Relaxed surfaces of Ba2InBi2F (P212121)

Miller indices refer to the conventional cell with roughly a = 8.1 Å, b = 8.2 Å, c = 12.0 Å. A slab's termination, or an adsorbate's site, needn't be the most stable one. Unless it was free, the lattice is the bulk crystal's, which may come from another functional.

A (100) slab (16 Ba, 16 Bi, 8 F and 8 In atoms), relaxed in r2SCAN+rVV10:
48
Lattice="8.2081 0 0 0 11.9644 0 0 0 31.4082" pbc="T T F"
Bi 0.802 6.659 7.668
Bi 3.382 2.576 7.974
Ba 5.773 5.328 8.493
Ba 7.3 9.448 8.924
F 5.307 7.804 8.975
F 1.376 10.528 9.117
In 1.722 4.63 9.411
In 5.442 1.741 9.748
Ba 2.943 8.462 9.791
Ba 1.699 0.65 10.594
Bi 7.579 3.366 10.883
Bi 4.996 11.23 11.197
Bi 3.42 5.302 11.788
Bi 0.609 9.369 12.288
Ba 6.733 6.499 12.784
F 2.45 1.427 13.069
Ba 5.067 2.407 13.345
In 2.423 7.379 13.581
In 6.489 10.521 13.639
Ba 1.005 3.459 14.06
F 6.523 4.393 14.325
Ba 2.458 11.235 14.676
Bi 4.789 8.491 14.953
Bi 7.415 0.658 15.479
Bi 0.793 6.64 15.929
Bi 3.419 2.509 16.455
Ba 5.751 5.253 16.732
F 1.686 10.375 17.083
Ba 7.203 9.442 17.348
In 5.785 1.397 17.827
In 1.719 4.539 17.769
Ba 3.141 8.389 18.064
F 5.758 7.409 18.339
Ba 1.475 0.516 18.624
Bi 7.6 3.387 19.12
Bi 4.788 11.284 19.62
Bi 3.212 5.248 20.211
Bi 0.629 9.348 20.525
Ba 6.51 6.633 20.814
Ba 5.265 2.479 21.617
In 2.766 7.723 21.66
In 6.486 10.613 21.997
F 6.832 4.545 22.291
F 2.902 1.822 22.433
Ba 0.909 3.465 22.484
Ba 2.435 11.31 22.915
Bi 4.826 8.558 23.435
Bi 7.406 0.676 23.74

A (011) slab (16 Ba, 16 Bi, 8 F and 8 In atoms), relaxed in r2SCAN+rVV10 with the first 19 atoms held:
48
Lattice="8.129 0 0 0 14.5093 0 0 0 28.4919" pbc="T T F"
Bi 2.357 14.097 11.719
In 8.071 9.499 11.837
Ba 3.632 10.785 11.943
Ba 7.696 5.468 12.829
In 4.007 6.753 12.935
Bi 6.422 2.155 13.053
Bi 6.825 11.77 13.224
In 0.058 14.374 13.469
Bi 1.707 8.286 13.823
F 3.486 11.505 14.668
Ba 4.497 14.011 14.707
Ba 2.951 3.455 15.014
F 0.578 4.601 15.181
Bi 5.369 6.044 15.453
Ba 5.178 9.648 15.742
Ba 1.114 11.248 15.798
Bi 1.304 0.342 16.087
F 4.643 1.785 16.359
Ba 7.015 2.932 16.526
F 3.485 6.88 8.185
Ba 4.377 9.324 8.162
Bi 5.215 1.483 8.339
Ba 2.816 13.447 8.46
F 0.56 0 8.611
Ba 5.102 4.92 9.077
Bi 1.07 10.242 9.054
F 4.75 11.654 9.209
Ba 1.23 6.786 9.52
F 7.65 4.786 9.645
Ba 6.989 12.979 9.854
Ba 0.311 2.216 9.982
Bi 5.808 7.923 10.876
In 4.274 1.749 11.086
Bi 2.768 4.361 11.538
F 7.583 9.409 16.833
Ba 0.481 6.865 16.873
Bi 5.961 12.643 17.585
In 4.187 6.403 18.289
Bi 2.78 9.012 18.356
Bi 2.378 4.145 18.521
Ba 3.769 0.915 18.737
In 8.07 14.409 18.757
In 3.664 11.625 18.997
Ba 7.718 10.176 19.473
In 8.007 4.478 19.836
Bi 6.503 6.88 19.914
Bi 6.713 2.013 20.193
Bi 1.707 12.975 20.568

A (012) slab (24 Ba, 24 Bi, 12 F and 12 In atoms), relaxed in r2SCAN+rVV10 with the first 28 atoms held:
72
Lattice="8.129 0 0 0 20.3135 0 0 0 30.7053" pbc="T T F"
Bi 2.357 3.336 12.734
Ba 1.114 15.689 12.696
Bi 6.422 6.201 13.136
Ba 5.178 14.161 13.175
Ba 3.632 0.287 14.049
Bi 5.369 10.668 14.103
Bi 5.772 17.612 14.051
In 0.058 4.18 14.292
F 0.578 9.216 14.328
F 7.551 14.296 14.326
In 8.071 19.353 14.377
Ba 2.951 8.079 14.552
Bi 6.825 1.643 14.929
Ba 0.433 11.92 15.125
Ba 4.497 4.25 15.58
Bi 2.76 14.527 15.776
Ba 7.015 8.091 16.153
In 4.007 17.13 16.328
F 3.486 1.874 16.379
F 4.643 6.954 16.377
In 4.122 11.99 16.413
Bi 1.304 5.502 16.602
Ba 7.696 15.883 16.656
Bi 1.707 18.872 16.655
Ba 1.114 2.008 17.53
Bi 2.357 9.969 17.569
Ba 5.178 0.481 18.01
Bi 6.422 12.834 17.971
Bi 3.001 17.933 7.751
Ba 5.193 7.56 8.613
Bi 5.182 4.06 8.971
Bi 5.485 11.244 9.143
Ba 3.406 14.419 9.196
In 0.855 17.519 9.398
Ba 2.835 1.439 9.631
F 0.618 2.653 9.669
Bi 6.977 15.426 9.689
F 7.328 7.55 9.781
In 7.735 12.721 10.093
Ba 0.347 5.239 10.229
Ba 4.76 18.045 10.799
Bi 2.73 7.759 10.949
F 4.79 0.331 11.223
Ba 6.969 1.78 11.327
In 4.24 5.198 11.459
In 4.001 10.327 11.495
F 3.56 15.645 11.471
Bi 1.179 19.276 11.713
Ba 7.783 9.247 11.753
Bi 1.84 12.314 11.812
Bi 5.905 3.856 18.893
Ba 3.718 6.923 18.952
Bi 5.244 17.208 18.992
F 7.624 0.525 19.234
In 8.065 5.843 19.211
In 0.175 10.972 19.246
Ba 2.905 14.39 19.378
F 0.726 15.839 19.483
Bi 6.794 8.411 19.756
Ba 0.696 18.439 19.907
Ba 4.411 10.931 20.476
In 3.671 3.449 20.612
F 3.263 8.62 20.924
Bi 2.912 0.744 21.016
F 4.682 13.517 21.036
Ba 6.9 14.731 21.074
In 4.92 18.964 21.308
Ba 7.47 1.751 21.51
Bi 1.42 4.926 21.562
Bi 1.117 12.11 21.735
Ba 1.129 8.61 22.092
Bi 7.066 18.551 22.954

A (111) slab (16 Ba, 16 Bi, 8 F and 8 In atoms), relaxed in r2SCAN+rVV10 with the first 20 atoms held:
48
Lattice="11.5522 0 0 5.7201 13.2856 0 0 0 27.1851" pbc="T T F"
Ba 4.934 2.711 11.738
Bi 9.398 12.547 11.698
In 10.477 5 11.819
Bi 13.08 3.662 12.088
Ba 9.702 9.062 12.342
Bi 13.109 9.928 12.869
Ba 3.308 6.761 12.969
In 1.759 0.92 13.148
F 6.718 1 13.101
Bi 10.557 0.013 13.274
Bi 6.308 8.649 13.4
In 15.711 10.549 14.084
Ba 8.46 2.71 14.262
Bi 9.911 6.076 14.476
Ba 11.328 12.545 14.748
F 10.02 10.148 14.796
Bi 5.238 4.374 14.867
In 7.157 6.541 15.264
F 13.75 6.554 15.356
Ba 12.677 4.056 15.614
F 1.408 3.152 8.236
Ba 2.53 5.193 8.991
Bi 4.08 8.482 9.063
Ba 11.366 1.892 9.621
Bi 10.921 6.859 9.603
F 16.018 12.837 9.753
In 13.132 8.617 10.236
Ba 6.842 6.647 10.342
F 7.81 8.998 10.489
Bi 8.311 3.334 10.622
Ba 6.162 10.974 10.68
F 4.616 5.153 10.831
Ba 13.69 12.977 10.999
Ba 12.067 8.531 15.888
Ba 7.852 10.331 16.122
Bi 2.495 0.734 16.159
F 10.426 2.812 16.252
Ba 10.625 0.293 16.798
In 4.829 2.254 16.775
Bi 15.423 10.172 17.053
Ba 3.9 6.663 17.45
Bi 7.354 1.223 17.607
Ba 9.122 4.479 17.87
In 13.073 11.604 18.012
Bi 7.279 7.451 18.155
Bi 10.437 10.842 18.638
Bi 12.129 5.929 18.736
In 10.151 7.961 18.755

A (001) slab (8 Ba, 8 Bi, 4 F and 4 In atoms), relaxed in r2SCAN+rVV10:
24
Lattice="8.129 0 0 0 8.2081 0 0 0 26.8433" pbc="T T F"
Bi 6.929 0.932 7.744
Ba 3.758 7.531 8.122
F 3.376 1.554 9.179
In 7.579 6.917 9.259
Bi 5.668 4.747 9.512
Ba 1.122 2.492 9.891
Ba 5.18 1.626 11.116
Bi 1.69 7.233 11.096
In 4.052 5.652 11.799
F 7.59 2.342 11.947
Ba 7.659 4.922 12.877
Bi 2.755 3.333 13.083
Bi 5.374 7.437 13.761
Ba 0.47 0.818 13.966
F 0.539 6.446 14.896
In 4.077 1.548 15.044
Bi 6.439 3.129 15.748
Ba 2.949 5.73 15.728
Ba 7.007 6.597 16.953
Bi 2.461 0.643 17.332
In 0.55 2.813 17.584
F 4.753 5.658 17.664
Ba 4.371 3.427 18.721
Bi 1.2 5.036 19.099

A (112) slab (24 Ba, 24 Bi, 12 F and 12 In atoms), relaxed in r2SCAN+rVV10 with the first 26 atoms held:
72
Lattice="11.5522 0 0 -0.112 16.6309 0 0 0 27.9828" pbc="T T F"
In 4.645 4.431 11.773
F 9.908 12.401 12.055
Ba 0.344 10.493 12.666
Ba 11.216 14.694 12.759
Ba 2.628 1.492 13.376
Ba 9.028 5.744 13.416
Ba 3.87 8.126 13.539
Ba 7.68 12.227 13.461
Bi 3.566 11.637 14.018
Bi 7.277 8.783 14.311
Bi 0.476 7.402 14.416
Bi 8.216 15.751 14.381
Bi 10.958 2.883 14.472
Bi 4.079 4.622 14.632
Ba 6.845 2.347 15.081
Ba 4.823 14.901 15.135
F 4.616 0.949 15.305
In 1.325 4.817 15.527
F 7.918 4.801 15.618
In 9.879 8.994 15.659
Bi 10.445 11.858 15.75
Bi 1.416 15.695 15.765
In 10.477 0.419 15.928
In 1.647 12.759 15.914
F 6.606 12.849 15.894
F 4.188 8.39 16.21
F 4.118 16.338 8.034
Ba 5.775 14.481 8.735
Ba 5.397 1.75 9.087
Bi 9.009 15.935 9.295
Ba 8.428 5.752 9.382
Ba 1.836 16.25 9.403
Ba 3.341 9.817 9.545
Ba 9.709 12.202 9.556
Bi 1.576 12.808 9.804
Bi 2.475 3.227 10.033
Bi 5.218 6.858 10.171
Bi 9.951 8.668 10.152
Bi 6.283 11.443 10.167
F 10.343 4.921 10.973
Ba 10.687 2.234 11.089
Ba 1.024 6.322 11.104
In 7.234 8.82 11.33
F 2.144 8.759 11.481
In 3.96 12.969 11.512
Bi 7.291 3.088 11.582
In 7.612 0.012 11.701
F 0.803 0.191 11.688
Bi 4.628 15.863 11.679
Ba 6.195 6.513 16.755
Ba 5.506 10.637 16.822
Ba 3.256 1.794 17.648
Ba 9.669 4.153 17.601
Ba 1.898 8.187 17.718
Ba 8.368 14.083 17.747
Bi 9.364 7.653 18.211
Bi 1.355 4.717 18.501
Bi 2.555 11.732 18.541
Bi 4.854 15.514 18.678
In 7.007 0.83 18.849
Bi 9.874 0.794 18.759
Bi 6.372 3.6 18.87
F 10.489 13.507 19.103
F 1.816 0.707 19.242
Ba 0.999 15.035 19.204
In 4.041 5.236 19.333
Ba 10.659 10.918 19.307
In 7.17 8.839 19.635
F 0.742 9.185 19.59
In 4.947 12.868 19.609
Bi 4.56 7.931 20.15
Bi 7.35 11.636 20.323

A (101) slab (16 Ba, 16 Bi, 8 F and 8 In atoms), relaxed in r2SCAN+rVV10 with the first 18 atoms held:
48
Lattice="8.2081 0 0 0 14.4646 0 0 0 28.7926" pbc="T T F"
Ba 5.68 12.654 12.326
Bi 0.776 14.083 12.58
Bi 4.805 1.74 12.748
In 6.48 4.167 12.75
In 1.728 11.334 12.846
Bi 7.507 9.734 13.266
F 2.363 6.889 13.971
Ba 2.528 4.17 14.169
Ba 5.017 7.592 14.624
F 5.845 13.471 14.927
Ba 7.295 1.267 15.24
Bi 3.328 10.672 15.176
Ba 3.191 14.337 15.34
Bi 7.432 4.932 15.404
F 1.741 2.133 15.653
Ba 0.913 8.012 15.956
Ba 6.632 11.434 16.412
F 6.467 8.715 16.61
Ba 5.029 11.962 8.111
Bi 2.988 0.611 8.228
Bi 7.446 9.378 8.305
F 5.817 3.756 8.407
Ba 7.351 5.84 8.65
Ba 3.297 4.244 8.901
F 1.649 6.176 8.899
Ba 0.86 12.395 9.496
F 6.538 13.308 9.648
Ba 6.5 1.552 9.665
Bi 3.427 10.361 10.602
In 6.082 8.991 10.796
In 2.459 1.313 10.988
Bi 0.699 3.776 11.142
Bi 5.001 6.228 11.282
Ba 1.607 7.487 11.419
Bi 3.406 5.865 17.38
In 5.936 4.385 17.883
In 2.442 11.343 17.917
Bi 0.773 13.848 17.863
Bi 4.844 1.664 18.048
Ba 1.388 3.053 18.295
Ba 5.648 8.13 18.986
In 6.351 13.922 18.978
In 1.354 6.793 19.328
Bi 0.799 9.566 19.522
Bi 4.844 11.577 19.687
Bi 7.373 5.191 20.286
F 1.879 2.07 20.485
Ba 2.878 14.408 20.573

A (010) slab (16 Ba, 16 Bi, 8 F and 8 In atoms), relaxed in r2SCAN+rVV10 with the first 22 atoms held:
48
Lattice="8.129 0 0 0 11.9644 0 0 0 30.8148" pbc="T T F"
Bi 5.772 0.681 12.079
Ba 7.696 9.522 12.217
Ba 2.951 6.626 12.879
F 4.643 4.488 13.045
In 4.007 10.521 13.031
In 8.071 1.443 13.679
F 0.578 7.477 13.666
Ba 7.015 5.339 13.831
Ba 3.632 2.443 14.494
Bi 1.707 11.283 14.631
Bi 5.369 8.513 14.707
Bi 6.825 2.531 16.108
Bi 2.357 5.301 16.183
Ba 0.433 8.425 16.321
Ba 5.178 11.321 16.984
F 3.486 1.495 17.149
In 4.122 7.425 17.135
In 0.058 4.539 17.783
F 7.551 10.47 17.77
Ba 1.114 0.643 17.935
Ba 4.497 3.539 18.598
Bi 6.422 6.663 18.735
Bi 6.999 2.39 7.77
Bi 2.275 5.229 7.754
Ba 0.4 8.192 8.311
Ba 5.239 11.526 8.845
In 3.912 7.109 9.126
F 3.39 1.208 9.275
F 7.526 10.369 9.401
In 8.092 4.404 9.453
Ba 1.002 0.681 9.927
Ba 4.462 3.43 10.129
Bi 6.385 6.645 10.496
Bi 2.782 9.434 10.497
Bi 1.286 3.507 12.016
Bi 2.779 9.489 18.799
Bi 5.809 0.663 20.318
Bi 1.282 3.452 20.318
Ba 7.731 9.412 20.685
Ba 3.062 6.663 20.888
F 4.667 4.387 21.414
In 4.102 10.387 21.362
F 0.674 7.19 21.54
In 0.153 1.127 21.688
Ba 6.954 5.544 21.969
Ba 3.665 2.21 22.504
Bi 5.194 8.372 23.045
Bi 1.789 11.211 23.061

A (102) slab (24 Ba, 24 Bi, 12 F and 12 In atoms), relaxed in r2SCAN+rVV10:
72
Lattice="8.2081 0 0 0 20.1858 0 0 0 29.4502" pbc="T T F"
Bi 5.017 8.423 7.677
Bi 4.775 3.881 7.832
Bi 2.111 18.362 8.193
Bi 3.444 12.837 8.474
Ba 0.882 15.184 8.478
Ba 1.689 9.716 8.73
In 5.601 10.969 8.79
In 6.086 6.052 8.912
F 6.747 15.84 9.182
F 5.803 0.49 9.512
Ba 3.322 1.157 9.717
Ba 6.827 18.4 9.729
Ba 7.201 2.56 10.135
Ba 2.564 5.542 10.116
F 1.657 3.188 10.571
F 2.412 8.287 10.671
Bi 7.59 11.377 10.862
In 2.316 17.795 10.985
In 2.054 12.793 11.108
Ba 5.65 14.455 11.062
Bi 7.57 6.07 11.413
Ba 5.067 8.742 11.65
Bi 0.978 15.358 11.977
Bi 0.767 20.143 12.1
Bi 4.788 17.629 12.634
Bi 4.809 2.127 12.836
Ba 0.936 8.811 12.995
Bi 3.403 11.447 13.26
In 5.911 4.748 13.422
In 6.413 19.965 13.439
Ba 1.471 3.16 13.539
Bi 3.394 6.254 13.558
F 6.542 9.256 13.768
F 5.883 14.333 13.802
Ba 6.809 11.991 14.474
Ba 3.322 14.913 14.669
Ba 7.426 16.454 14.781
Ba 2.705 19.377 14.976
F 1.779 17.034 15.648
F 2.438 1.925 15.682
Bi 7.498 4.927 15.892
Ba 5.575 8.021 15.911
In 1.807 6.434 16.029
In 2.309 11.402 16.011
Bi 7.507 19.92 16.19
Ba 5.04 2.37 16.455
Bi 0.705 9.055 16.614
Bi 0.684 13.738 16.816
Bi 4.871 11.224 17.35
Bi 5.082 16.01 17.473
Ba 0.963 2.439 17.8
Bi 3.466 5.111 18.037
In 6.158 18.574 18.342
Ba 1.546 16.912 18.389
In 6.42 13.572 18.465
Bi 3.486 19.991 18.589
F 6.516 2.894 18.779
F 5.761 7.993 18.88
Ba 6.669 5.64 19.334
Ba 3.097 8.622 19.315
Ba 7.426 10.024 19.733
Ba 2.723 12.967 19.722
F 1.699 10.691 19.938
F 2.643 15.527 20.268
In 1.982 5.129 20.538
In 1.497 0.212 20.66
Ba 5.793 1.465 20.72
Ba 4.986 16.183 20.972
Bi 7.548 18.53 20.976
Bi 6.215 13.005 21.257
Bi 0.671 7.3 21.618
Bi 0.913 2.759 21.773

A (201) slab (24 Ba, 24 Bi, 12 F and 12 In atoms), relaxed in r2SCAN+rVV10 with the first 28 atoms held:
72
Lattice="8.2081 0 0 0 25.2718 0 0 0 27.2129" pbc="T T F"
Ba 7.295 19.176 11.449
F 1.741 20.121 11.616
F 5.845 16.914 11.748
Ba 3.191 17.859 11.916
In 6.48 7.366 12.125
Bi 3.403 24.165 12.223
F 2.363 10.315 12.577
Bi 3.328 14.282 12.733
Bi 4.805 5.026 12.769
Ba 5.017 11.166 13.02
In 5.832 22.734 13.054
Bi 0.776 2.936 13.171
Ba 5.68 1.491 13.307
Ba 2.528 7.746 13.492
Ba 6.632 15.345 13.721
Ba 1.576 21.601 13.906
Bi 4.88 20.155 14.042
In 1.728 0.357 14.159
Ba 0.913 11.926 14.193
Bi 0.701 18.066 14.444
Bi 7.432 8.81 14.48
F 6.467 12.777 14.635
Bi 7.507 24.198 14.989
In 2.376 15.726 15.088
Ba 7.295 5.233 15.297
F 1.741 6.177 15.464
F 5.845 2.971 15.597
Ba 3.191 3.916 15.764
Bi 3.365 13.027 8.113
F 5.683 5.088 8.251
Ba 3.534 6.079 8.343
Bi 3.683 18.367 8.27
In 5.885 20.25 8.292
Bi 2.298 2.815 8.727
F 2.427 24.04 8.949
Bi 0.964 17.1 9.146
Ba 4.577 0.109 9.16
Ba 5.771 15.539 9.435
In 5.476 11.656 9.457
Ba 2.338 21.581 9.622
Ba 7.036 4 9.939
Bi 4.961 8.902 10.078
Ba 1.613 10.39 10.138
In 1.833 14.495 10.184
Bi 6.806 22.52 10.185
Ba 0.674 0.243 10.503
Bi 0.759 6.853 10.522
F 6.407 1.375 10.566
Bi 7.579 12.948 11.069
In 2.376 4.34 11.213
In 6.48 18.752 16
Bi 3.475 10.144 16.144
F 2.303 21.717 16.647
Bi 4.863 16.238 16.691
Ba 4.778 22.849 16.71
Bi 2.702 0.572 17.028
In 5.937 8.597 17.029
Ba 5.717 12.702 17.075
Bi 0.857 14.19 17.135
Ba 2.932 19.091 17.274
Ba 6.442 1.511 17.591
Ba 1.667 7.553 17.778
In 1.372 11.436 17.756
Bi 5.068 5.992 18.067
Ba 0.473 22.983 18.053
F 6.531 24.323 18.264
Bi 6.402 20.277 18.485
In 1.781 2.842 18.92
Bi 7.787 4.725 18.943
Ba 7.638 17.013 18.87
F 1.579 18.003 18.962
Bi 7.469 10.065 19.1

A (110) slab (16 Ba, 16 Bi, 8 F and 8 In atoms), relaxed in r2SCAN+rVV10 with the first 21 atoms held:
48
Lattice="11.5522 0 0 0 11.9644 0 0 0 26.6988" pbc="T T F"
Bi 9.911 0.681 11.12
Ba 0.456 3.539 11.403
In 7.157 1.443 11.628
Bi 3.678 5.301 11.582
F 2.198 1.495 11.704
F 6.718 7.477 12.089
In 1.759 7.425 12.166
Bi 5.238 11.283 12.212
Ba 8.46 9.522 12.39
Bi 10.557 6.663 12.674
Ba 1.124 11.321 13.023
Ba 3.982 2.443 13.676
Bi 7.389 3.452 13.774
F 10.448 10.47 14.155
Ba 5.608 6.626 14.328
In 9.991 4.539 14.598
Bi 0.588 2.531 14.809
Bi 2.608 8.513 14.761
In 4.757 10.521 14.972
Ba 9.14 0.643 15.241
F 4.3 4.488 15.414
Bi 1.389 3.302 7.741
Ba 9.603 2.446 8.161
Bi 8.454 8.303 8.682
F 4.597 10.536 8.672
Bi 6.226 2.582 8.942
Ba 11.437 6.49 8.897
In 3.751 4.106 9.001
Ba 3.287 0.492 9.397
In 10.343 10.175 9.534
F 9.893 4.414 9.698
Bi 1.551 9.397 9.946
Ba 5.064 8.581 9.959
Ba 7.695 5.38 10.822
Bi 7.368 9.425 15.743
Ba 10.731 8.392 15.931
Ba 2.118 5.364 16.628
Bi 4.026 0.557 17.062
In 1.094 0.776 17.057
Ba 6.226 3.499 17.154
F 7.573 1.276 17.267
Bi 9.495 5.183 17.413
In 7.344 7.103 17.562
F 1.036 7.448 17.563
Ba 2.524 9.342 18.199
Bi 10.853 11.076 18.369
Ba 7.269 11.225 18.592
Bi 4.849 6.575 18.665

A (212) slab (32 Ba, 32 Bi, 16 F and 16 In atoms), relaxed in r2SCAN+rVV10 with the first 37 atoms held:
96
Lattice="14.4646 0 0 -4.5684 17.7399 0 0 0 27.8688" pbc="T T F"
Bi 1.74 0.324 11.711
Bi -0.601 13.645 11.749
Ba 8.085 17.094 11.652
Ba 1.267 6.56 11.85
F 6.889 3.048 11.917
Bi 4.932 6.496 12.054
Ba 4.17 2.97 12.163
Bi 5.87 10.948 12.294
In -0.401 16.515 12.348
In -3.028 12.094 12.382
Ba 2.95 12.995 12.471
Ba 11.434 7.618 12.682
F 8.715 7.846 12.803
Bi 9.515 14.133 13.139
F 2.133 4.26 13.238
Ba 8.012 5.141 13.205
Bi 5.166 15.759 13.214
Bi 10.672 2.611 13.398
Ba 7.592 0.839 13.527
Ba -0.127 2.8 13.498
Bi 1.521 9.841 13.489
In 4.27 8.859 13.603
In 6.766 13.353 13.747
F 13.471 0.187 14.122
Ba 8.085 9.499 14.764
Bi 11.636 10.469 14.822
Bi -0.601 6.049 14.86
F 2.321 13.192 15.028
Ba -3.302 16.705 14.961
Bi 0.364 16.64 15.165
Ba -0.399 13.114 15.274
Bi 5.87 3.352 15.405
In 11.437 4.498 15.493
In -0.401 8.919 15.459
Ba 2.95 5.399 15.582
Ba 11.434 0.022 15.794
F 8.715 0.25 15.914
F -1.133 14.682 8.083
Bi 4.153 3.406 8.538
Bi 1.766 8.074 8.467
Ba -1.741 6.992 8.734
Bi 4.72 14.079 8.782
Ba 1.216 14.36 8.771
Bi 10.528 0.7 9.107
F 6.688 10.434 9.075
Ba 4.132 10.72 9.114
In 3.652 6.15 9.277
Ba 7.632 2.798 9.465
In 1.687 2.437 9.601
Ba -3 15.016 9.623
F 8.935 15.182 9.821
Ba 7.804 12.852 9.939
Bi 9.726 5.645 9.972
Bi 10.793 10.564 9.985
Bi -0.559 4.044 10.115
F 1.94 11.888 10.063
Ba 7.804 8.528 10.416
In 4.264 16.406 10.365
Bi 1.465 17.489 10.392
In 11.168 3.161 10.526
Ba -0.11 10.372 10.485
F -1.005 7.808 11.067
Ba 3.483 15.249 16.181
Bi 9.509 6.56 16.262
Bi 5.166 8.131 16.322
F -2.42 14.464 16.355
Ba 3.131 11.021 16.593
Ba 9.826 12.967 16.599
Bi 6.201 12.801 16.663
In 4.289 1.125 16.79
Bi 1.596 2.384 16.784
In 6.786 5.765 17.026
F 8.914 10.21 17.227
Ba 8.045 1.775 17.768
Ba 11.289 9.186 18.046
Bi 11.591 2.926 18.131
In 13.905 1.238 18.257
Ba -0.399 5.661 18.267
Bi 0.419 9.227 18.274
Bi 9.401 16.158 18.315
F 2.412 5.733 18.431
In 6.753 14.984 18.437
Ba -1.544 15.348 18.683
Ba 6.967 10.068 18.83
Bi 1.599 13.346 18.838
Ba 4.127 3.805 19.085
F 4.473 10.189 19.062
In -0.774 11.751 19.168
F 11.952 6.884 19.252
Ba 3.448 7.97 19.386
Ba 9.908 5.536 19.547
In 2.219 16.058 19.494
Bi 4.98 16.845 19.601
Bi 5.01 0.578 19.655
Bi 11.094 12.338 19.899
Bi 6.518 6.204 19.952

A (021) slab (24 Ba, 24 Bi, 12 F and 12 In atoms), relaxed in r2SCAN+rVV10 with the first 27 atoms held:
72
Lattice="8.129 0 0 0 25.2974 0 0 0 28.2633" pbc="T T F"
F 0.578 11.834 12.25
Bi 6.825 19.265 12.283
Bi 2.76 1.374 12.599
F 4.643 8.805 12.632
Bi 5.369 13.151 12.898
Bi 5.772 4.891 12.954
Ba 7.015 9.865 13.1
In 0.058 21.708 13.216
Bi 6.422 24.026 13.427
F 3.486 18.622 13.603
Ba 7.696 1.981 14.097
Ba 5.178 16.546 14.141
In 8.071 6.131 14.22
Ba 4.497 21.027 14.311
In 4.007 3.191 14.544
Ba 0.433 13.592 14.453
Ba 1.114 18.072 14.623
Ba 3.632 7.341 14.667
F 7.551 15.996 15.161
Bi 2.357 10.592 15.337
In 4.122 12.911 15.548
Ba 2.951 24.754 15.664
Bi 1.707 4.43 15.81
Bi 1.304 21.467 15.866
F 0.578 0.517 16.132
Bi 6.825 7.948 16.165
F 4.643 22.785 16.514
Bi 1.031 19.031 8.077
Ba 2.823 22.135 8.119
Bi 7.056 5.35 8.435
F 0.609 23.194 8.701
Bi 5.164 24.7 8.795
Bi 5.841 16.175 8.9
F 4.605 20.569 9.019
Ba 6.94 21.437 9.449
Bi 6.077 10.127 9.527
In 7.664 7.779 9.701
F 3.335 4.529 10.032
Ba 5.167 2.695 10.178
Ba 7.629 13.244 10.235
In -0.001 17.484 10.239
Ba 4.306 6.891 10.261
Ba 3.634 18.705 10.536
Ba 0.318 24.971 10.533
In 4.225 14.879 10.825
Ba 1.007 4.215 10.981
F 7.547 2.051 11.217
In 4.223 24.302 11.473
Bi 2.419 21.954 11.614
Ba 3.032 10.73 11.869
Bi 1.707 15.672 11.885
Bi 1.332 7.589 12.042
Bi 2.724 15.28 16.661
Bi 5.385 1.758 16.762
Bi 5.811 19.016 16.924
Ba 7.093 23.928 16.871
Bi 6.468 12.615 17.374
In 0.261 10.291 17.499
F 3.46 7.406 17.583
Ba 5.051 5.14 17.763
Ba 4.442 9.812 17.938
Ba 7.561 15.923 17.86
In 0.165 19.918 18.009
In 3.626 17.534 18.087
Ba 1.096 6.612 18.45
Ba 0.225 2.463 18.53
Ba 3.53 21.538 18.542
F 7.39 4.847 18.712
In 3.598 1.652 19.108
Bi 2.025 24.583 19.239
Bi 1.609 18.426 19.932
Bi 2.934 4.106 20.322
